Relaxed structures from a DFT study of interstitial H in amorphous InGaZnO4

They can include metastable forms and reference structures, such as a clean host or a free molecule. Learned potentials proposed many of the starting structures, and made any amorphous part.

A periodic cell (Ga24HIn24O96Zn24, charge +1), relaxed in r2SCAN:
169
Lattice="12.9211 0 0 0 12.9211 0 0 0 12.9211" pbc="T T T"
Zn 11.93 5.233 0.071
Ga 8.891 6.847 0.149
O 3.643 12.3 0.068
O 9.076 11.487 0.227
O 8.367 3.696 0.273
In 3.729 4.712 0.488
O 2.871 6.761 0.48
Ga 9.999 0.081 0.597
O 5.973 7.886 0.623
Ga 4.142 8.176 0.802
O 1.251 11.25 0.84
O 11.435 9.715 1.007
O 5.827 4.874 1.111
O 6.467 1.51 1.151
O 3.483 2.499 1.31
In 7.445 9.774 1.269
O 9.639 1.665 1.444
O 0.548 2.598 1.527
O 0.001 5.886 1.549
In 12.118 7.831 1.476
Ga 12.502 11.079 1.504
Ga 7.955 2.475 1.626
O 11.497 12.654 1.603
O 3.677 9.704 1.661
O 8.155 6.524 1.848
In 11.464 2.707 2.041
Ga 6.25 6.484 1.995
In 2.926 11.572 2.033
Zn 1.696 6.536 2.321
Zn 4.929 1.52 2.369
Ga 2.04 3.204 2.35
O 2.867 4.879 2.417
O 4.529 7.284 2.59
O 0.937 8.44 2.606
O 6.112 10.051 2.846
O 10.799 4.445 2.874
O 8.786 9.937 2.935
O 3.75 0.149 3.118
Zn 9.413 5.719 3.084
O 10.777 7.322 3.167
O 8.139 2.948 3.357
O 12.571 10.966 3.367
Zn 12.225 5.455 3.671
In 4.209 9.18 3.659
O 4.997 2.827 3.762
In 11.312 12.6 3.835
O 11.572 1.782 3.946
O 6.216 5.901 3.91
Zn 3.983 5.957 3.945
Ga 9.83 8.716 3.867
Ga 0.858 9.703 3.946
O 2.521 10.62 3.999
O 9.177 0.206 4.051
O 1.923 2.745 4.104
O 1.025 6.063 4.199
Ga 7.236 9.744 4.255
Zn 9.611 2.146 4.374
In 6.662 3.885 4.376
O 8.165 8.187 4.669
Ga 3.574 3.017 4.903
O 8.651 5.326 4.945
In 2.932 12.728 4.996
O 0.906 0.222 5.111
O 3.326 7.66 5.083
Ga 7.399 6.67 5.183
Ga 7.859 12.758 5.222
In 0.227 2.434 5.325
O 5.498 9.425 5.32
O 10.617 9.523 5.319
O 3.893 4.743 5.445
Ga 1.545 7.251 5.436
O 6.099 0.172 5.478
O 12.022 4.331 5.496
O 0.573 8.827 5.608
O 7.758 10.896 5.63
O 11.264 12.373 5.897
O 3.582 1.586 6.08
O 9.566 2.724 6.208
O 6.413 3.447 6.352
In 10.103 4.739 6.427
Zn 4.687 8.003 6.548
In 9.774 11.082 6.472
In 5.614 11.188 6.623
O 3.552 11.633 6.639
Ga 12.907 12.626 6.645
O 6.5 6.885 6.778
In 11.749 8.568 6.86
In 5.684 1.608 7.006
O 1.599 3.594 6.954
O 10.552 6.854 6.967
O 8.62 12.875 6.98
Zn 0.087 4.921 7.063
O 1.277 6.472 7.149
O 0.082 1.46 7.25
In 3.04 5.114 7.274
Zn 6.677 5.008 7.421
Ga 9.061 1.653 7.56
Zn 2.294 10.673 7.631
Zn 2.354 1.951 7.72
O 0.486 11.201 7.653
O 8.63 5.155 8.05
O 3.926 6.878 7.964
O 5.439 9.627 8.033
O 10.717 10.118 8.034
O 5.765 12.626 8.226
O 11.546 4.317 8.261
Ga 9.352 6.856 8.397
Zn 6.641 8.165 8.364
O 4.336 2.067 8.539
Zn 11.995 2.411 8.544
O 7.522 1.999 8.564
Zn 1.693 7.705 8.699
O 8.437 8.388 8.812
O 2.728 9.303 8.842
O 10.324 1.51 8.873
O 12.725 8.365 8.915
O 6.021 4.885 9.193
Zn 7.344 0.119 9.268
O 2.089 0.66 9.253
O 3.152 4.452 9.292
In 12.401 10.441 9.41
In 4.16 0.179 9.546
Zn 9.416 9.88 9.502
Zn 7.878 3.785 9.58
Ga 4.384 9.546 9.59
H 1.122 2.229 9.87
Ga 10.971 4.858 9.931
In 4.468 6.273 9.911
O 10.307 6.569 9.924
O 8.923 11.841 9.901
O 0.377 2.838 10.042
O 11.954 12.505 9.956
In 4.847 3.351 10.11
Ga 10.272 0.229 10.162
O 5.527 8.112 10.187
O 2.239 6.697 10.4
Ga 0.787 12.904 10.398
In 1.478 4.675 10.51
O 4.124 11.178 10.475
O 9.638 3.771 10.552
O 1.106 11.099 10.591
O 10.872 9.603 10.803
In 11.78 7.644 10.893
O 12.456 5.397 10.983
O 6.572 12.889 11.117
O 4.383 1.574 11.24
O 6.734 3.186 11.209
O 4.777 5.013 11.606
Zn 7.916 11.58 11.624
Zn 6.744 8.146 11.748
O 9.931 1.017 11.824
O 7.636 6.218 11.856
O 0.994 0.873 11.989
Ga 1.997 7.592 11.991
O 3.341 8.895 11.973
In 2.418 10.734 12.066
Zn 5.247 11.658 12.083
Zn 6.254 1.546 12.16
Ga 9.718 2.903 12.164
O 2.093 3.695 12.233
O 0.307 8.107 12.297
O 6.567 10.327 12.33
Zn 0.303 2.643 12.449
Ga 6.764 4.68 12.385
In 2.873 1.405 12.615
Zn 10.125 9.862 12.583
O 8.574 8.662 12.736
O 11.412 3.345 12.839
O 10.722 6.811 12.859

A periodic cell (Ga24HIn24O96Zn24, charge +1), relaxed in HSE06:
169
Lattice="12.9211 0 0 0 12.9211 0 0 0 12.9211" pbc="T T T"
Zn 11.925 5.253 0.057
O 3.636 12.281 0.064
Ga 8.881 6.856 0.157
O 9.105 11.504 0.214
O 8.36 3.67 0.264
In 3.716 4.72 0.476
O 2.874 6.765 0.481
Ga 10.02 0.092 0.591
O 5.958 7.885 0.633
Ga 4.133 8.175 0.823
O 1.258 11.252 0.85
O 11.46 9.712 0.988
O 5.806 4.881 1.09
O 6.469 1.51 1.157
O 3.467 2.478 1.303
In 7.426 9.762 1.279
O 9.652 1.664 1.453
O 0.538 2.605 1.536
In 12.102 7.833 1.482
Ga 12.509 11.076 1.511
Ga 7.963 2.462 1.629
O 12.899 5.898 1.553
O 11.504 12.647 1.602
O 3.675 9.689 1.696
O 8.142 6.504 1.843
In 11.463 2.723 2.043
Ga 6.243 6.472 1.995
In 2.929 11.552 2.038
Ga 2.041 3.194 2.346
Zn 1.675 6.531 2.316
Zn 4.922 1.514 2.374
O 2.856 4.871 2.396
O 4.538 7.277 2.606
O 0.908 8.441 2.611
O 10.8 4.442 2.882
O 8.771 9.933 2.931
O 6.108 10.044 2.85
O 3.75 0.123 3.119
Zn 9.411 5.719 3.09
O 10.756 7.334 3.155
O 8.127 2.95 3.356
O 12.562 10.972 3.369
Zn 12.224 5.46 3.676
In 4.208 9.175 3.675
O 4.979 2.826 3.765
In 11.302 12.611 3.813
O 11.576 1.782 3.937
Zn 3.975 5.945 3.947
O 6.226 5.868 3.909
Ga 9.806 8.713 3.866
Ga 0.846 9.705 3.945
O 2.51 10.609 3.998
O 9.18 0.214 4.058
O 1.916 2.755 4.105
O 1.026 6.075 4.201
Ga 7.226 9.749 4.258
Zn 9.612 2.155 4.379
In 6.646 3.861 4.376
O 8.136 8.178 4.642
Ga 3.562 3.017 4.912
O 8.669 5.337 4.959
In 2.937 12.73 4.992
O 0.931 0.234 5.12
O 3.323 7.664 5.085
Ga 7.399 6.656 5.175
Ga 7.874 12.751 5.233
In 0.222 2.433 5.315
O 5.492 9.445 5.323
O 10.591 9.493 5.33
Ga 1.544 7.257 5.439
O 6.122 0.174 5.507
O 12.019 4.325 5.498
O 3.875 4.739 5.455
O 0.556 8.822 5.606
O 7.769 10.895 5.627
O 11.284 12.334 5.857
O 3.592 1.584 6.08
O 9.564 2.727 6.217
O 6.406 3.444 6.348
In 10.105 4.735 6.434
Zn 4.692 7.996 6.544
In 9.789 11.076 6.455
In 5.61 11.198 6.626
O 3.558 11.626 6.614
Ga 12.904 12.634 6.628
O 6.507 6.884 6.769
In 11.74 8.566 6.861
In 5.689 1.611 7.014
O 1.608 3.593 6.959
O 10.57 6.848 6.98
O 8.657 12.864 6.971
Zn 0.093 4.914 7.056
O 1.285 6.472 7.148
O 0.043 1.469 7.217
In 3.033 5.118 7.279
Zn 6.683 5.007 7.425
Ga 9.079 1.64 7.562
Zn 2.286 10.686 7.616
Zn 2.376 1.959 7.719
O 0.488 11.236 7.666
O 3.945 6.857 7.962
O 5.469 9.637 8.029
O 10.724 10.127 8.021
O 8.638 5.16 8.05
O 5.755 12.63 8.232
O 11.55 4.319 8.262
Ga 9.366 6.852 8.4
Zn 6.658 8.168 8.359
O 4.352 2.068 8.546
Zn 12.003 2.416 8.546
O 7.539 1.986 8.557
Zn 1.687 7.713 8.709
O 8.452 8.38 8.813
O 2.752 9.299 8.799
O 10.334 1.503 8.88
O 12.725 8.386 8.911
O 2.097 0.66 9.244
O 6.016 4.877 9.192
Zn 7.336 0.116 9.278
O 3.144 4.452 9.291
In 12.401 10.451 9.405
In 4.161 0.189 9.55
Zn 9.428 9.887 9.491
Zn 7.882 3.774 9.585
Ga 4.394 9.554 9.561
H 1.134 2.235 9.876
Ga 10.983 4.86 9.93
In 4.472 6.271 9.903
O 10.329 6.57 9.92
O 8.923 11.85 9.914
O 0.395 2.845 10.037
O 11.958 12.501 9.976
In 4.838 3.36 10.111
Ga 10.278 0.228 10.17
O 5.511 8.116 10.184
O 2.247 6.699 10.402
Ga 0.795 12.905 10.386
In 1.486 4.678 10.519
O 4.124 11.179 10.454
O 9.648 3.778 10.554
O 1.11 11.101 10.585
O 10.876 9.603 10.798
In 11.777 7.655 10.889
O 12.467 5.394 10.976
O 6.565 12.894 11.129
O 4.372 1.578 11.235
O 6.716 3.196 11.209
O 4.756 5.015 11.593
Zn 7.915 11.602 11.648
O 9.948 1.03 11.827
Zn 6.725 8.148 11.76
O 7.627 6.221 11.869
O 1.018 0.881 11.971
Ga 1.999 7.593 11.992
O 3.314 8.914 12.009
In 2.4 10.742 12.069
Zn 5.241 11.641 12.063
Zn 6.249 1.556 12.163
Ga 9.731 2.912 12.164
O 2.088 3.714 12.241
O 0.302 8.078 12.284
Ga 6.762 4.681 12.386
O 6.575 10.334 12.35
Zn 0.314 2.643 12.463
In 2.885 1.382 12.616
Zn 10.125 9.861 12.59
O 11.416 3.354 12.846
O 8.565 8.668 12.759
O 10.707 6.819 12.856

A periodic cell (Ga24HIn24O96Zn24, net moment 1 μB), relaxed in r2SCAN:
169
Lattice="12.9211 0 0 0 12.9211 0 0 0 12.9211" pbc="T T T"
Zn 11.954 5.2 0.06
O 3.637 12.28 0.063
Ga 8.888 6.822 0.164
O 9.056 11.462 0.244
O 8.334 3.677 0.307
In 3.709 4.695 0.462
O 2.865 6.754 0.466
Ga 9.972 0.066 0.616
O 5.946 7.863 0.62
Ga 4.115 8.181 0.789
O 1.244 11.162 0.838
O 11.417 9.693 1.014
O 5.807 4.856 1.123
O 6.45 1.467 1.163
O 3.48 2.48 1.321
In 7.466 9.768 1.276
O 9.619 1.641 1.482
O 0.531 2.61 1.46
In 12.103 7.806 1.466
Ga 12.493 11.058 1.498
Ga 7.928 2.442 1.645
O 12.889 5.85 1.576
O 11.485 12.632 1.596
O 3.711 9.694 1.69
O 8.143 6.506 1.862
In 11.468 2.712 2.047
Ga 6.227 6.471 1.995
In 2.917 11.549 2.008
Ga 2.013 3.186 2.323
Zn 1.688 6.522 2.289
Zn 4.904 1.488 2.378
O 2.845 4.861 2.387
O 4.508 7.264 2.591
O 0.919 8.423 2.593
O 6.137 10.034 2.849
O 10.786 4.395 3.006
O 8.809 9.915 2.953
O 3.733 0.114 3.126
Zn 9.404 5.7 3.097
O 10.777 7.293 3.182
O 8.111 2.943 3.366
O 12.564 10.961 3.361
Zn 12.231 5.459 3.691
In 4.215 9.163 3.668
O 4.979 2.806 3.761
In 11.295 12.594 3.822
O 11.579 1.775 3.948
Zn 3.951 5.941 3.934
O 6.208 5.897 3.919
Ga 9.841 8.69 3.895
Ga 0.85 9.692 3.934
O 9.165 0.207 4.037
O 2.511 10.603 3.993
O 1.892 2.739 4.084
O 1.047 6.049 4.167
Ga 7.25 9.73 4.264
Zn 9.609 2.154 4.357
In 6.629 3.88 4.375
O 8.168 8.171 4.688
Ga 3.544 2.992 4.891
O 8.648 5.327 4.96
In 2.926 12.688 5.013
O 0.914 0.23 5.145
O 3.329 7.655 5.087
Ga 7.386 6.659 5.196
Ga 7.867 12.743 5.225
O 5.509 9.414 5.319
In 0.222 2.423 5.357
O 3.862 4.725 5.429
Ga 1.54 7.243 5.409
O 10.615 9.492 5.352
O 6.103 0.15 5.468
O 12.081 4.368 5.596
O 0.549 8.8 5.574
O 7.768 10.882 5.64
O 11.253 12.341 5.87
O 3.587 1.569 6.073
O 9.541 2.727 6.188
O 6.39 3.45 6.351
In 10.102 4.733 6.432
In 9.777 11.063 6.489
Zn 4.672 8.003 6.569
In 5.611 11.157 6.633
O 3.552 11.595 6.657
Ga 12.88 12.626 6.653
O 6.483 6.872 6.789
O 1.616 3.532 6.933
In 11.782 8.578 6.898
In 5.692 1.588 6.988
O 10.585 6.847 6.998
O 8.631 12.872 6.974
O 1.282 6.466 7.101
O 12.872 1.456 7.249
Zn 0.083 4.844 7.225
In 3.026 5.1 7.265
Zn 6.671 4.996 7.432
Ga 9.056 1.658 7.549
O 0.438 11.151 7.598
Zn 2.391 1.945 7.768
Zn 2.276 10.766 7.765
O 8.622 5.156 8.046
O 3.908 6.856 7.975
O 5.423 9.57 8.029
O 10.723 10.124 8.061
O 5.794 12.586 8.217
O 11.432 4.217 8.281
Ga 9.369 6.839 8.411
Zn 6.641 8.122 8.396
O 4.384 2.031 8.54
O 7.5 1.992 8.542
Zn 12.005 2.32 8.709
Zn 1.708 7.655 8.713
H 0.606 5.05 8.796
O 8.44 8.363 8.84
O 10.247 1.525 8.914
O 12.748 8.386 8.939
O 2.709 9.292 8.872
O 2.151 0.515 9.07
O 6.039 4.873 9.212
Zn 7.35 0.117 9.272
O 3.194 4.389 9.268
In 12.426 10.506 9.441
In 4.183 0.134 9.531
Zn 9.428 9.862 9.515
Zn 7.866 3.768 9.583
Ga 4.374 9.505 9.601
In 4.425 6.23 9.927
O 10.328 6.534 9.933
O 8.916 11.818 9.914
O 11.945 12.573 9.938
Ga 10.965 4.804 9.98
In 4.872 3.314 10.109
Ga 10.246 0.225 10.179
O 5.51 8.07 10.203
Ga 0.768 0.289 10.307
O 0.246 2.518 10.251
In 1.411 4.411 10.408
O 2.242 6.609 10.401
O 4.156 11.145 10.469
O 1.134 11.288 10.48
O 9.587 3.773 10.591
O 10.891 9.6 10.813
In 11.8 7.627 10.867
O 12.441 5.325 11.031
O 6.567 12.862 11.116
O 4.382 1.537 11.227
O 6.738 3.147 11.227
O 4.807 4.984 11.612
Zn 7.904 11.555 11.627
O 9.885 0.999 11.849
Zn 6.734 8.113 11.76
O 7.633 6.194 11.873
Ga 1.992 7.557 11.951
O 3.276 8.927 11.985
In 2.35 10.8 11.983
O 1.031 0.729 12.084
Zn 5.231 11.616 12.101
Zn 6.237 1.507 12.171
Ga 9.676 2.887 12.19
O 2.137 3.639 12.19
Zn 0.209 2.513 12.341
O 0.299 8.064 12.292
O 6.567 10.3 12.339
Ga 6.745 4.658 12.395
In 2.866 1.426 12.604
Zn 10.12 9.84 12.58
O 8.572 8.638 12.747
O 11.356 3.324 12.879
O 10.715 6.781 12.877

A periodic cell (Ga24HIn24O96Zn24, net moment 1 μB), relaxed in HSE06:
169
Lattice="12.9211 0 0 0 12.9211 0 0 0 12.9211" pbc="T T T"
O 10.705 6.838 0.011
O 3.611 12.31 0.045
Zn 11.87 5.233 0.209
Ga 8.874 6.851 0.196
O 8.306 3.663 0.296
O 9.039 11.456 0.256
In 3.709 4.7 0.514
O 2.858 6.751 0.501
Ga 9.958 0.064 0.586
O 5.915 7.823 0.619
Ga 4.12 8.18 0.811
O 1.258 11.24 0.839
O 11.439 9.746 1.008
O 5.796 4.854 1.136
O 6.412 1.499 1.168
O 3.425 2.479 1.336
In 7.541 9.885 1.304
O 9.577 1.634 1.444
O 0.5 2.603 1.468
In 12.152 7.889 1.453
Ga 12.508 11.112 1.486
Ga 7.898 2.451 1.644
O 12.917 5.94 1.639
O 11.457 12.644 1.583
O 3.722 9.711 1.7
O 8.123 6.506 1.874
In 11.435 2.663 2.033
Ga 6.222 6.476 1.992
In 2.938 11.569 2.009
Ga 1.973 3.19 2.339
Zn 1.723 6.546 2.344
Zn 4.868 1.526 2.391
O 2.799 4.874 2.435
O 4.521 7.28 2.626
O 0.941 8.399 2.684
O 10.775 4.442 2.763
O 6.185 10.048 2.85
O 8.863 9.954 2.997
O 3.74 0.113 3.133
Zn 9.345 5.636 3.081
O 10.803 7.302 3.165
O 12.542 10.961 3.346
O 8.07 2.95 3.369
Zn 12.122 5.613 3.525
In 4.252 9.2 3.667
O 4.878 2.834 3.795
In 11.161 12.498 3.786
O 11.482 1.672 3.887
O 6.218 5.864 3.935
Ga 9.85 8.67 3.904
O 9.1 0.17 4.03
Zn 4.038 5.969 3.999
Ga 0.852 9.739 3.954
O 2.52 10.618 3.982
O 1.804 2.794 4.119
Ga 7.269 9.725 4.28
Zn 9.536 2.106 4.368
In 6.56 3.839 4.382
O 0.931 6.093 4.39
O 8.161 8.14 4.626
Ga 3.454 3.026 4.96
O 8.688 5.318 4.956
In 2.954 12.682 5.008
O 0.928 0.165 5.131
O 3.384 7.711 5.1
Ga 7.419 6.63 5.197
In 0.099 2.232 5.252
O 5.534 9.437 5.314
Ga 7.855 12.703 5.268
O 11.966 4.165 5.393
O 10.614 9.438 5.383
O 6.103 0.128 5.514
O 3.82 4.759 5.472
Ga 1.623 7.405 5.489
O 0.566 8.896 5.632
O 7.793 10.852 5.671
O 11.266 12.305 5.849
Zn 0.665 4.932 5.977
O 3.571 1.549 6.071
O 9.556 2.695 6.194
O 6.377 3.43 6.358
In 10.128 4.702 6.403
In 9.798 11.032 6.505
Zn 4.75 8.007 6.591
O 3.565 11.565 6.624
Ga 12.893 12.566 6.638
In 5.618 11.159 6.654
O 6.532 6.861 6.786
O 1.722 3.586 6.91
In 11.75 8.497 6.917
In 5.668 1.585 7.003
O 10.577 6.773 7.026
O 8.666 12.845 6.978
O 1.364 6.482 7.117
O 0.055 1.422 7.224
In 3.11 5.119 7.378
Zn 6.695 4.976 7.456
Ga 9.086 1.627 7.559
Zn 2.363 1.923 7.728
Zn 2.285 10.712 7.697
O 0.462 11.181 7.681
H 12.233 4.799 7.984
O 3.991 6.871 8.021
O 5.53 9.571 8.037
O 8.635 5.052 8.063
O 10.718 10.074 8.063
O 11.474 4.267 8.241
O 5.765 12.605 8.239
Zn 6.725 8.092 8.424
O 4.363 2.056 8.545
Ga 9.453 6.669 8.527
O 7.553 1.967 8.563
Zn 12.103 2.31 8.639
Zn 1.714 7.684 8.735
O 2.779 9.283 8.821
O 10.353 1.476 8.859
O 12.746 8.348 8.936
O 8.514 8.202 8.951
O 2.131 0.532 9.128
O 5.981 4.897 9.205
Zn 7.342 0.108 9.285
O 3.132 4.41 9.353
In 12.399 10.413 9.444
Zn 9.424 9.799 9.515
In 4.176 0.172 9.56
Zn 7.958 3.732 9.597
Ga 4.431 9.53 9.566
O 8.931 11.803 9.916
In 4.479 6.278 9.981
O 10.5 6.321 9.958
O 11.961 12.49 9.953
In 4.861 3.347 10.111
Ga 10.275 0.208 10.159
Ga 11.258 4.589 10.177
O 5.54 8.112 10.225
Ga 0.815 0.007 10.311
O 12.751 3.173 10.264
O 2.265 6.672 10.43
O 4.155 11.151 10.464
O 9.69 3.704 10.595
In 1.461 4.606 10.551
O 1.115 11.113 10.565
O 10.885 9.536 10.818
In 11.798 7.583 10.93
O 6.572 12.886 11.137
O 4.372 1.573 11.236
O 6.741 3.187 11.201
O 12.586 5.536 11.224
O 4.787 4.993 11.642
Zn 7.901 11.557 11.615
O 9.914 0.98 11.83
Zn 6.734 8.172 11.809
O 0.995 0.903 11.89
O 7.64 6.21 11.9
Ga 1.978 7.576 12.006
O 3.297 8.901 12.033
In 2.408 10.749 12.038
Zn 5.236 11.648 12.092
Zn 6.23 1.551 12.165
Ga 9.664 2.868 12.21
O 2.129 3.646 12.244
Zn 0.18 2.626 12.313
O 0.314 8.161 12.334
Ga 6.736 4.68 12.395
O 6.567 10.33 12.385
In 2.833 1.458 12.586
Zn 10.131 9.83 12.58
O 8.563 8.667 12.804
O 11.33 3.36 12.895

A periodic cell (Ga24HIn24O96Zn24, charge -1), relaxed in r2SCAN:
169
Lattice="12.9211 0 0 0 12.9211 0 0 0 12.9211" pbc="T T T"
Zn 11.943 5.184 0.072
O 3.643 12.283 0.064
Ga 8.886 6.82 0.176
O 8.332 3.672 0.319
O 9.053 11.449 0.251
In 3.696 4.702 0.441
O 2.871 6.77 0.463
Ga 9.959 0.061 0.617
O 5.948 7.866 0.626
Ga 4.118 8.194 0.792
O 1.244 11.155 0.836
O 11.415 9.69 1.02
O 5.802 4.855 1.132
O 6.444 1.462 1.173
O 3.482 2.492 1.301
In 7.471 9.769 1.281
O 9.608 1.624 1.502
O 0.536 2.61 1.451
In 12.1 7.798 1.47
Ga 12.493 11.057 1.493
O 12.893 5.849 1.571
O 11.483 12.632 1.585
Ga 7.924 2.437 1.653
O 3.724 9.701 1.705
O 8.142 6.508 1.873
In 11.47 2.699 2.041
Ga 6.226 6.468 2.001
In 2.917 11.552 2.002
Ga 2.016 3.188 2.315
Zn 1.685 6.531 2.276
Zn 4.891 1.5 2.38
O 2.842 4.864 2.369
O 4.514 7.264 2.593
O 0.918 8.441 2.58
O 6.145 10.037 2.855
O 10.797 4.397 2.973
O 8.814 9.917 2.959
O 3.729 0.118 3.123
Zn 9.42 5.702 3.102
O 10.777 7.299 3.184
O 8.099 2.937 3.375
O 12.569 10.976 3.356
Zn 12.247 5.425 3.722
In 4.219 9.168 3.675
O 4.958 2.822 3.759
In 11.287 12.596 3.816
O 11.578 1.773 3.946
Zn 3.938 5.945 3.929
O 6.218 5.9 3.924
Ga 9.846 8.691 3.903
Ga 0.85 9.702 3.927
O 9.162 0.204 4.034
O 2.511 10.615 3.992
O 1.892 2.734 4.071
O 1.064 6.064 4.151
Ga 7.254 9.728 4.271
Zn 9.61 2.155 4.356
In 6.615 3.881 4.374
O 8.173 8.17 4.69
Ga 3.527 3.006 4.907
O 8.672 5.325 4.962
In 2.931 12.687 5.018
O 3.338 7.675 5.073
O 0.925 0.24 5.16
Ga 7.407 6.648 5.199
Ga 7.875 12.735 5.23
O 5.515 9.421 5.324
In 0.228 2.441 5.37
O 3.857 4.741 5.429
Ga 1.549 7.256 5.401
O 10.621 9.49 5.359
O 6.111 0.141 5.467
O 12.077 4.365 5.581
O 0.548 8.812 5.558
O 7.776 10.876 5.647
O 11.253 12.325 5.857
O 3.617 1.559 6.058
O 9.518 2.719 6.186
O 6.379 3.457 6.35
In 10.12 4.719 6.453
In 9.782 11.056 6.499
Zn 4.676 7.993 6.563
In 5.609 11.154 6.641
O 3.548 11.595 6.672
Ga 12.872 12.632 6.652
O 6.49 6.877 6.781
O 1.646 3.498 6.884
In 11.801 8.581 6.905
In 5.704 1.585 6.982
O 10.593 6.861 6.994
O 8.636 12.866 6.977
O 1.304 6.501 7.078
O 12.813 1.458 7.238
Zn 0.097 4.852 7.248
In 3.001 5.1 7.275
Zn 6.664 5.003 7.433
Ga 9.054 1.653 7.556
O 0.422 11.152 7.596
Zn 2.421 1.951 7.756
Zn 2.264 10.797 7.808
O 8.613 5.176 8.027
O 3.936 6.847 7.966
O 5.428 9.569 8.036
O 10.727 10.12 8.069
O 5.801 12.58 8.219
O 11.372 4.202 8.275
Ga 9.371 6.848 8.397
Zn 6.635 8.112 8.398
O 4.397 2.02 8.534
O 7.491 1.99 8.541
Zn 11.975 2.351 8.693
Zn 1.71 7.64 8.714
H 0.699 5.072 8.84
O 8.435 8.371 8.828
O 10.231 1.505 8.926
O 12.753 8.39 8.947
O 2.71 9.289 8.869
O 2.148 0.517 9.04
O 6.084 4.872 9.232
Zn 7.346 0.12 9.284
O 3.254 4.395 9.267
In 4.171 0.129 9.515
Zn 9.434 9.851 9.521
In 12.431 10.506 9.457
Zn 7.867 3.789 9.584
Ga 4.371 9.498 9.601
In 4.43 6.218 9.923
O 10.312 6.541 9.929
O 8.905 11.802 9.919
Ga 10.951 4.807 9.966
O 11.926 12.543 9.989
In 4.891 3.308 10.1
Ga 10.235 0.212 10.19
O 0.223 2.399 10.246
O 5.511 8.068 10.209
Ga 0.739 0.366 10.29
In 1.387 4.413 10.35
O 2.286 6.643 10.408
O 1.161 11.322 10.431
O 4.165 11.148 10.46
O 9.568 3.78 10.598
O 10.893 9.58 10.819
In 11.807 7.597 10.87
O 12.395 5.306 11.066
O 6.577 12.857 11.129
O 4.389 1.527 11.215
O 6.739 3.136 11.242
O 4.824 4.982 11.619
Zn 7.904 11.539 11.629
Zn 6.732 8.106 11.765
O 9.851 0.992 11.855
O 7.63 6.19 11.887
Ga 2.004 7.584 11.947
O 3.275 8.965 12.004
In 2.336 10.838 11.964
O 1.051 0.7 12.097
O 2.123 3.638 12.142
Zn 5.229 11.614 12.097
Zn 6.233 1.5 12.18
Ga 9.666 2.886 12.187
Zn 0.217 2.506 12.331
O 0.303 8.072 12.285
O 6.562 10.296 12.346
Ga 6.738 4.653 12.403
In 2.87 1.435 12.587
Zn 10.124 9.827 12.58
O 8.567 8.636 12.75
O 11.347 3.293 12.88
O 10.708 6.786 12.897
